Relaxed structures: P-1 HfZrO4(001) [baddeleyite (001)] on P42/mnm RuIn3(001)

2 cells of HfZrO4(001) on 1 of RuIn3(001), with [1-10] along [100]; the film is strained by −3.2% and −4.6% in the plane and +3.9% along its normal. The learned potential PET-MAD placed the film on the substrate, for up to three pairs of terminations. DFT then relaxed up to 6 Å on each side of the interface, with the rest of the substrate held and the rest of the film rigid, and the same atoms of each slab alone.

The interface (16 Hf, 42 In, 64 O, 14 Ru and 16 Zr atoms), relaxed in r2SCAN+rVV10:
152
Lattice="7.0078 0 0 0 7.0078 0 0 0 61.44" pbc="T T F"
In 6.021 1.074 6.9
In 4.773 3.869 7.064
In 0.531 3.641 8.213
In 3.385 6.979 8.209
Ru 5.835 5.866 8.442
Ru 1.037 1.079 8.612
In 5.872 1.127 10.149
In 1.093 5.907 10.143
In 2.461 2.391 10.338
In 4.594 4.582 10.342
In 0.006 3.505 12.021
In 3.509 6.999 12.037
Ru 4.6 2.407 12.081
Ru 2.411 4.599 12.08
In 2.416 2.416 13.766
In 4.592 4.592 13.766
In 5.92 1.088 13.961
In 1.088 5.92 13.961
In 3.504 0 15.683
Ru 1.091 1.091 15.683
In 0 3.504 15.683
Ru 5.917 5.917 15.683
In 5.92 1.088 17.406
In 1.088 5.92 17.406
In 2.416 2.416 17.601
In 4.592 4.592 17.601
In 3.504 0 19.323
Ru 4.595 2.413 19.323
In 0 3.504 19.323
Ru 2.413 4.595 19.323
In 2.416 2.416 21.045
In 4.592 4.592 21.045
In 5.92 1.088 21.24
In 1.088 5.92 21.24
In 3.504 0 22.962
Ru 1.091 1.091 22.962
In 0 3.504 22.962
Ru 5.917 5.917 22.962
In 5.92 1.088 24.685
In 1.088 5.92 24.685
In 2.416 2.416 24.88
In 4.592 4.592 24.88
Ru 4.598 2.376 26.609
In 7.001 3.521 26.613
Ru 2.42 4.557 26.613
In 3.475 6.971 26.616
In 2.387 2.332 28.329
In 5.92 1.027 28.422
In 4.614 4.514 28.37
In 1.176 5.808 28.615
Ru 5.994 5.953 30.126
Ru 1.032 1.012 30.308
In 0.015 3.558 30.529
In 3.373 6.389 30.566
In 5.665 1.147 31.531
In 2.965 2.266 31.566
O 6.687 3.531 33.2
O 2.821 6.721 33.33
O 2.91 3.467 33.492
O 5.907 0.737 33.759
Zr 0.889 6.941 33.8
Zr 4.92 3.104 34.08
Hf 1.177 3.458 34.493
Hf 4.318 6.838 34.64
O 1.32 1.465 34.929
O 4.802 4.93 34.932
O 0.695 5.391 35.171
O 4.162 1.796 35.529
O 6.356 3.121 35.855
O 2.86 6.68 36.09
O 2.115 3.457 36.378
O 5.671 6.875 36.385
Hf 6.017 4.945 36.783
Hf 2.473 1.5 36.867
Zr 5.762 1.658 37.254
Zr 2.312 5.199 37.319
O 0.703 1.376 37.72
O 4.264 4.855 37.713
O 0.423 5.507 38.199
O 3.912 2.003 38.26
O 6.096 3.418 38.59
O 2.571 6.939 38.645
O 5.797 0.569 39.153
O 2.293 4.073 39.153
Zr 0.745 0.251 39.578
Zr 4.249 3.755 39.578
Hf 4.007 0.486 40.007
Hf 0.503 3.99 40.007
O 0.821 2.044 40.437
O 4.324 5.548 40.437
O 3.678 2.313 41.001
O 0.174 5.816 41.001
O 2.254 0.184 41.294
O 5.758 3.688 41.294
O 5.11 0.451 41.85
O 1.606 3.955 41.85
Hf 1.921 2.009 42.286
Hf 5.425 5.513 42.286
Zr 5.183 2.243 42.715
Zr 1.679 5.746 42.715
O 0.129 1.924 43.136
O 3.633 5.428 43.136
O 3.343 2.58 43.712
O 6.847 6.084 43.712
O 2.002 0.514 44.009
O 5.505 4.018 44.009
O 5.214 1.167 44.581
O 1.71 4.671 44.581
Zr 0.162 0.849 45.006
Zr 3.666 4.353 45.006
Hf 3.424 1.084 45.435
Hf 6.928 4.588 45.435
O 0.238 2.642 45.865
O 3.741 6.146 45.865
O 3.095 2.911 46.429
O 6.599 6.415 46.429
O 1.671 0.782 46.722
O 5.175 4.286 46.722
O 4.527 1.049 47.279
O 1.024 4.553 47.279
Hf 1.339 2.607 47.714
Hf 4.842 6.111 47.714
Zr 4.6 2.841 48.143
Zr 1.097 6.344 48.143
O 6.554 2.522 48.565
O 3.05 6.026 48.565
O 2.768 3.142 49.116
O 6.272 6.646 49.116
O 1.398 1.08 49.499
O 4.902 4.584 49.499
O 4.616 1.651 49.945
O 1.112 5.155 49.945
Zr 6.558 1.44 50.465
Zr 3.054 4.944 50.465
Hf 2.86 1.63 50.851
Hf 6.364 5.134 50.851
O 6.592 3.194 51.411
O 3.088 6.698 51.411
O 2.603 3.432 51.774
O 6.107 6.936 51.774
O 1.139 1.394 52.322
O 4.643 4.898 52.322
O 4.186 1.613 52.619
O 0.682 5.117 52.619
Hf 0.845 3.238 53.243
Hf 4.348 6.742 53.243
Zr 4.235 3.317 53.538
Zr 0.731 6.821 53.538
O 6.124 3.122 54.234
O 2.62 6.626 54.234
O 2.462 3.28 54.439
O 5.966 6.784 54.439

The strained slab of P-1 HfZrO4(001) [baddeleyite (001)] alone (16 Hf, 64 O and 16 Zr atoms), relaxed in r2SCAN+rVV10:
96
Lattice="7.0078 0 0 0 7.0078 0 0 0 34.56" pbc="T T F"
O 6.717 3.303 6.709
O 2.321 6.472 6.844
O 5.763 0.257 6.876
O 3.08 3.219 6.852
Zr 4.944 3.045 7.598
Zr 0.513 6.784 7.733
Hf 1.363 3.33 7.816
Hf 4.047 6.696 7.817
O 4.777 4.906 8.356
O 1.234 1.442 8.476
O 4.206 1.521 8.849
O 0.763 5.064 8.836
O 6.214 3.047 9.375
O 2.834 6.565 9.498
O 6.068 6.829 9.583
O 2.373 3.329 9.716
Hf 6.009 4.878 10.229
Hf 2.511 1.389 10.296
Zr 5.812 1.522 10.67
Zr 2.297 5.057 10.718
O 0.754 1.365 11.193
O 4.277 4.878 11.175
O 0.438 5.4 11.647
O 3.965 1.897 11.653
O 6.098 3.328 12.023
O 2.584 6.846 12.054
O 5.818 0.458 12.57
O 2.314 3.962 12.57
Zr 0.765 0.14 12.995
Zr 4.269 3.644 12.995
Hf 4.028 0.376 13.424
Hf 0.524 3.879 13.424
O 0.841 1.934 13.854
O 4.345 5.438 13.854
O 3.698 2.202 14.418
O 0.194 5.706 14.418
O 2.275 0.074 14.711
O 5.779 3.578 14.711
O 5.131 0.34 15.268
O 1.627 3.844 15.268
Hf 1.942 1.898 15.703
Hf 5.446 5.402 15.703
Zr 5.204 2.132 16.132
Zr 1.7 5.636 16.132
O 0.15 1.813 16.553
O 3.654 5.317 16.553
O 3.364 2.47 17.129
O 6.867 5.974 17.129
O 2.022 0.404 17.426
O 5.526 3.907 17.426
O 5.235 1.056 17.998
O 1.731 4.56 17.998
Zr 0.182 0.738 18.423
Zr 3.686 4.242 18.423
Hf 3.445 0.974 18.852
Hf 6.949 4.477 18.852
O 0.258 2.532 19.282
O 3.762 6.036 19.282
O 3.115 2.8 19.846
O 6.619 6.304 19.846
O 1.692 0.672 20.139
O 5.196 4.176 20.139
O 4.548 0.938 20.696
O 1.044 4.442 20.696
Hf 1.359 2.496 21.131
Hf 4.863 6 21.131
Zr 4.621 2.73 21.56
Zr 1.117 6.234 21.56
O 6.575 2.411 21.982
O 3.071 5.915 21.982
O 2.788 3.032 22.533
O 6.292 6.536 22.533
O 1.418 0.97 22.916
O 4.922 4.474 22.916
O 4.636 1.54 23.362
O 1.133 5.044 23.362
Zr 6.578 1.329 23.882
Zr 3.074 4.833 23.882
Hf 2.881 1.519 24.268
Hf 6.385 5.023 24.268
O 6.612 3.084 24.828
O 3.108 6.588 24.828
O 2.624 3.321 25.191
O 6.128 6.825 25.191
O 1.159 1.283 25.739
O 4.663 4.787 25.739
O 4.206 1.502 26.036
O 0.703 5.006 26.036
Hf 0.865 3.127 26.66
Hf 4.369 6.631 26.66
Zr 4.255 3.206 26.955
Zr 0.751 6.71 26.955
O 6.144 3.011 27.652
O 2.641 6.515 27.652
O 2.483 3.17 27.856
O 5.987 6.674 27.856

The interface (16 Hf, 42 In, 64 O, 14 Ru and 16 Zr atoms), relaxed in r2SCAN+rVV10:
152
Lattice="7.0078 0 0 0 7.0078 0 0 0 61.44" pbc="T T F"
In 6.021 1.074 6.853
In 4.773 3.869 7.018
In 0.531 3.641 8.166
In 3.385 6.979 8.163
Ru 5.835 5.866 8.396
Ru 1.037 1.079 8.565
In 5.872 1.127 10.102
In 1.093 5.907 10.096
In 2.461 2.391 10.291
In 4.594 4.582 10.295
Ru 4.6 2.407 12.034
In 0.006 3.505 11.975
Ru 2.411 4.599 12.034
In 3.509 6.999 11.99
In 2.416 2.416 13.72
In 4.592 4.592 13.72
In 5.92 1.088 13.915
In 1.088 5.92 13.915
In 3.504 0 15.637
Ru 1.091 1.091 15.637
In 0 3.504 15.637
Ru 5.917 5.917 15.637
In 5.92 1.088 17.359
In 1.088 5.92 17.359
In 2.416 2.416 17.554
In 4.592 4.592 17.554
In 3.504 0 19.276
Ru 4.595 2.413 19.276
In 0 3.504 19.276
Ru 2.413 4.595 19.276
In 2.416 2.416 20.999
In 4.592 4.592 20.999
In 5.92 1.088 21.194
In 1.088 5.92 21.194
In 3.504 0 22.916
Ru 1.091 1.091 22.916
In 0 3.504 22.916
Ru 5.917 5.917 22.916
In 5.92 1.088 24.638
In 1.088 5.92 24.638
In 2.416 2.416 24.833
In 4.592 4.592 24.833
Ru 4.599 2.38 26.546
In 0 3.512 26.551
Ru 2.421 4.563 26.555
In 3.48 6.978 26.553
In 2.412 2.351 28.282
In 4.613 4.513 28.286
In 5.899 1.057 28.401
In 1.16 5.843 28.525
Ru 5.985 5.951 30.029
Ru 1.053 1.051 30.218
In 0.008 3.539 30.349
In 3.399 6.428 30.394
In 5.82 1.026 31.676
In 2.929 2.075 31.709
O 6.451 3.337 33.414
O 2.806 6.529 33.388
O 2.731 3.41 33.631
O 6.164 6.879 33.683
Hf 4.672 3.094 34.269
Hf 1.057 6.624 34.273
Zr 0.996 3.233 34.631
Zr 4.383 6.718 34.609
O 1.148 1.31 35.18
O 4.617 4.811 35.186
O 4.123 1.591 35.522
O 0.64 5.103 35.539
O 6.187 2.975 36.041
O 2.685 6.499 36.074
O 2.144 3.266 36.498
O 5.636 6.767 36.48
Zr 2.43 1.31 37
Zr 5.917 4.813 36.975
Hf 5.737 1.503 37.403
Hf 2.229 5.019 37.413
O 0.656 1.251 37.888
O 4.16 4.761 37.897
O 3.902 1.855 38.364
O 0.39 5.362 38.358
O 6.015 3.274 38.724
O 2.51 6.781 38.732
O 5.753 0.392 39.266
O 2.249 3.896 39.266
Hf 0.691 0.077 39.701
Hf 4.195 3.581 39.701
Zr 3.961 0.319 40.13
Zr 0.457 3.823 40.13
O 0.776 1.869 40.552
O 4.28 5.373 40.552
O 3.623 2.16 41.127
O 0.119 5.664 41.127
O 5.689 3.501 41.424
O 2.186 7.005 41.424
O 5.037 0.288 41.996
O 1.533 3.792 41.996
Zr 1.851 1.837 42.421
Zr 5.355 5.341 42.421
Hf 5.12 2.078 42.85
Hf 1.616 5.582 42.85
O 0.057 1.761 43.281
O 3.561 5.265 43.281
O 3.293 2.408 43.844
O 6.797 5.912 43.844
O 1.917 0.327 44.137
O 5.421 3.831 44.137
O 5.155 0.975 44.694
O 1.651 4.479 44.694
Hf 0.093 0.66 45.129
Hf 3.597 4.164 45.129
Zr 3.363 0.902 45.558
Zr 6.867 4.406 45.558
O 0.178 2.452 45.98
O 3.682 5.956 45.98
O 3.025 2.743 46.556
O 6.529 6.247 46.556
O 1.587 0.58 46.852
O 5.091 4.084 46.852
O 4.439 0.871 47.425
O 0.935 4.375 47.425
Zr 1.253 2.42 47.85
Zr 4.757 5.924 47.85
Hf 4.521 2.661 48.278
Hf 1.018 6.165 48.278
O 6.467 2.344 48.709
O 2.963 5.848 48.709
O 2.705 2.955 49.245
O 6.209 6.459 49.245
O 1.302 0.881 49.628
O 4.806 4.385 49.628
O 4.555 1.449 50.062
O 1.051 4.953 50.062
Hf 6.481 1.233 50.588
Hf 2.977 4.737 50.588
Zr 2.797 1.416 50.976
Zr 6.301 4.92 50.976
O 6.509 2.974 51.542
O 3.005 6.478 51.542
O 2.557 3.233 51.899
O 6.061 6.737 51.899
O 1.057 1.198 52.458
O 4.561 4.702 52.458
O 4.13 1.403 52.749
O 0.626 4.906 52.749
Zr 0.757 3.035 53.42
Zr 4.261 6.539 53.42
Hf 4.152 3.117 53.632
Hf 0.648 6.621 53.632
O 6.009 2.953 54.376
O 2.505 6.457 54.376
O 2.414 3.102 54.573
O 5.918 6.606 54.573

The strained slab of P-1 HfZrO4(001) [baddeleyite (001)] alone (16 Hf, 64 O and 16 Zr atoms), relaxed in r2SCAN+rVV10:
96
Lattice="7.0078 0 0 0 7.0078 0 0 0 34.56" pbc="T T F"
O 3.156 6.618 6.708
O 6.593 6.506 6.82
O 5.713 2.715 6.854
O 2.23 3.527 6.861
Hf 1.411 6.382 7.633
Zr 0.469 3.01 7.768
Hf 3.946 3.107 7.784
Zr 4.853 6.684 7.759
O 1.219 1.22 8.351
O 4.706 4.781 8.442
O 0.682 4.844 8.839
O 4.218 1.389 8.855
O 2.652 6.366 9.387
O 6.295 2.878 9.499
O 2.553 3.173 9.582
O 5.855 6.684 9.694
Zr 2.453 1.203 10.241
Zr 5.962 4.731 10.285
Hf 5.755 1.382 10.719
Hf 2.262 4.854 10.677
O 0.709 1.194 11.184
O 4.201 4.692 11.194
O 0.432 5.226 11.65
O 3.913 1.72 11.654
O 6.025 3.151 12.048
O 2.531 6.642 12.015
O 5.78 0.26 12.548
O 2.276 3.764 12.548
Hf 4.223 3.449 12.983
Hf 0.719 6.953 12.983
Zr 3.989 0.187 13.412
Zr 0.485 3.691 13.412
O 0.804 1.737 13.834
O 4.308 5.241 13.834
O 3.651 2.028 14.409
O 0.147 5.532 14.409
O 5.717 3.369 14.706
O 2.213 6.873 14.706
O 5.064 0.156 15.279
O 1.56 3.66 15.279
Zr 1.879 1.705 15.704
Zr 5.383 5.209 15.704
Hf 5.147 1.946 16.132
Hf 1.643 5.45 16.132
O 0.085 1.629 16.563
O 3.589 5.133 16.563
O 3.321 2.276 17.126
O 6.825 5.78 17.126
O 1.945 0.195 17.419
O 5.449 3.699 17.419
O 5.182 0.843 17.976
O 1.679 4.347 17.976
Hf 0.121 0.528 18.411
Hf 3.625 4.032 18.411
Zr 3.391 0.77 18.84
Zr 6.895 4.274 18.84
O 0.206 2.32 19.262
O 3.709 5.824 19.262
O 3.053 2.611 19.838
O 6.557 6.114 19.838
O 1.615 0.448 20.134
O 5.119 3.952 20.134
O 4.466 0.739 20.707
O 0.963 4.243 20.707
Zr 1.281 2.288 21.132
Zr 4.785 5.792 21.132
Hf 4.549 2.529 21.561
Hf 1.045 6.033 21.561
O 6.495 2.212 21.991
O 2.991 5.716 21.991
O 2.733 2.823 22.527
O 6.237 6.327 22.527
O 1.329 0.749 22.91
O 4.833 4.253 22.91
O 4.583 1.317 23.344
O 1.079 4.821 23.344
Hf 6.509 1.101 23.87
Hf 3.005 4.605 23.87
Zr 2.825 1.284 24.258
Zr 6.329 4.787 24.258
O 6.537 2.842 24.824
O 3.033 6.346 24.824
O 2.585 3.101 25.181
O 6.088 6.605 25.181
O 1.085 1.066 25.74
O 4.588 4.57 25.74
O 4.158 1.27 26.031
O 0.654 4.774 26.031
Zr 0.784 2.903 26.702
Zr 4.288 6.407 26.702
Hf 4.18 2.985 26.914
Hf 0.676 6.489 26.914
O 6.037 2.821 27.658
O 2.533 6.325 27.658
O 2.442 2.97 27.855
O 5.946 6.474 27.855

The interface (16 Hf, 42 In, 64 O, 14 Ru and 16 Zr atoms), relaxed in r2SCAN+rVV10:
152
Lattice="7.0078 0 0 0 7.0078 0 0 0 61.44" pbc="T T F"
In 2.473 2.469 6.688
In 4.535 4.524 6.697
In 0.007 3.507 8.212
In 3.497 7.002 8.215
Ru 1.081 1.084 8.417
Ru 5.92 5.924 8.419
In 5.86 1.145 9.981
In 1.137 5.867 9.991
In 2.417 2.411 10.226
In 4.599 4.593 10.23
In 3.507 0.001 11.93
In 0.002 3.5 11.93
Ru 4.6 2.411 11.955
Ru 2.41 4.599 11.956
In 2.416 2.416 13.649
In 4.592 4.592 13.649
In 5.92 1.088 13.844
In 1.088 5.92 13.844
In 3.504 0 15.566
Ru 1.091 1.091 15.566
In 0 3.504 15.566
Ru 5.917 5.917 15.566
In 5.92 1.088 17.288
In 1.088 5.92 17.288
In 2.416 2.416 17.483
In 4.592 4.592 17.483
In 3.504 0 19.206
Ru 4.595 2.413 19.206
In 0 3.504 19.206
Ru 2.413 4.595 19.206
In 2.416 2.416 20.928
In 4.592 4.592 20.928
In 5.92 1.088 21.123
In 1.088 5.92 21.123
In 3.504 0 22.845
Ru 1.091 1.091 22.845
In 0 3.504 22.845
Ru 5.917 5.917 22.845
In 5.92 1.088 24.568
In 1.088 5.92 24.568
In 2.416 2.416 24.763
In 4.592 4.592 24.763
In 3.516 0.008 26.46
Ru 4.59 2.435 26.482
In 0.007 3.511 26.458
Ru 2.43 4.59 26.483
In 2.384 2.377 28.21
In 4.656 4.655 28.211
In 1.21 5.838 28.434
In 5.823 1.231 28.46
Ru 6.098 6.087 30.046
Ru 0.97 0.95 30.053
In 3.545 0.009 30.411
In 0.072 3.524 30.411
In 2.585 2.505 31.592
In 4.559 4.504 31.602
O 5.789 4.484 33.511
O 5.971 1.208 33.79
O 2.685 1.891 33.761
O 1.426 5.667 33.878
Zr 6.303 6.322 34.338
Zr 2.375 3.872 34.494
Hf 5.857 2.912 34.736
Hf 2.47 0.181 34.774
O 4.286 6.39 35.034
O 0.794 3.056 35.279
O 4.045 3.51 35.675
O 0.566 0.155 35.825
O 6.173 5.048 36.149
O 2.643 1.387 36.395
O 2.373 5.372 36.372
O 5.891 2.078 36.649
Hf 4.339 5.342 36.998
Hf 0.828 1.847 37.168
Zr 0.647 5.585 37.505
Zr 4.129 2.071 37.569
O 4.401 0.07 37.955
O 0.905 3.635 37.995
O 0.316 0.42 38.539
O 3.812 3.951 38.469
O 5.911 5.271 38.848
O 2.38 1.788 38.899
O 5.245 2.06 39.402
O 1.741 5.564 39.402
Zr 5.563 0.104 39.827
Zr 2.059 3.609 39.827
Hf 1.824 0.346 40.256
Hf 5.328 3.85 40.256
O 3.769 0.029 40.687
O 0.265 3.533 40.687
O 7.005 0.675 41.25
O 3.501 4.179 41.25
O 2.126 2.099 41.543
O 5.629 5.603 41.543
O 5.363 2.747 42.1
O 1.859 6.251 42.1
Hf 0.301 2.432 42.535
Hf 3.805 5.936 42.535
Zr 3.571 2.674 42.964
Zr 0.067 6.178 42.964
O 3.89 0.72 43.386
O 0.386 4.224 43.386
O 6.737 1.01 43.962
O 3.233 4.514 43.962
O 1.796 2.352 44.258
O 5.3 5.856 44.258
O 4.647 2.643 44.831
O 1.143 6.147 44.831
Zr 4.965 0.687 45.256
Zr 1.461 4.191 45.256
Hf 1.226 0.929 45.684
Hf 4.73 4.433 45.684
O 3.171 0.612 46.115
O 6.675 4.116 46.115
O 6.407 1.258 46.678
O 2.903 4.762 46.678
O 1.528 2.682 46.971
O 5.031 6.186 46.971
O 4.765 3.33 47.528
O 1.261 6.834 47.528
Hf 6.711 3.015 47.964
Hf 3.207 6.519 47.964
Zr 2.973 3.257 48.393
Zr 6.477 6.761 48.393
O 3.292 1.303 48.814
O 6.796 4.807 48.814
O 6.176 1.585 49.366
O 2.671 5.089 49.366
O 1.23 2.955 49.748
O 4.734 6.459 49.748
O 4.163 3.241 50.195
O 0.659 6.745 50.195
Zr 4.374 1.299 50.715
Zr 0.87 4.803 50.715
Hf 0.68 1.493 51.1
Hf 4.184 4.997 51.1
O 2.619 1.266 51.661
O 6.123 4.769 51.661
O 5.886 1.75 52.024
O 2.382 5.253 52.024
O 0.916 3.214 52.572
O 4.42 6.718 52.572
O 0.697 0.167 52.868
O 4.201 3.671 52.868
Hf 2.576 0.005 53.492
Hf 6.08 3.509 53.492
Zr 6.001 0.118 53.787
Zr 2.497 3.622 53.787
O 2.692 1.733 54.484
O 6.196 5.237 54.484
O 6.037 1.891 54.689
O 2.534 5.395 54.689
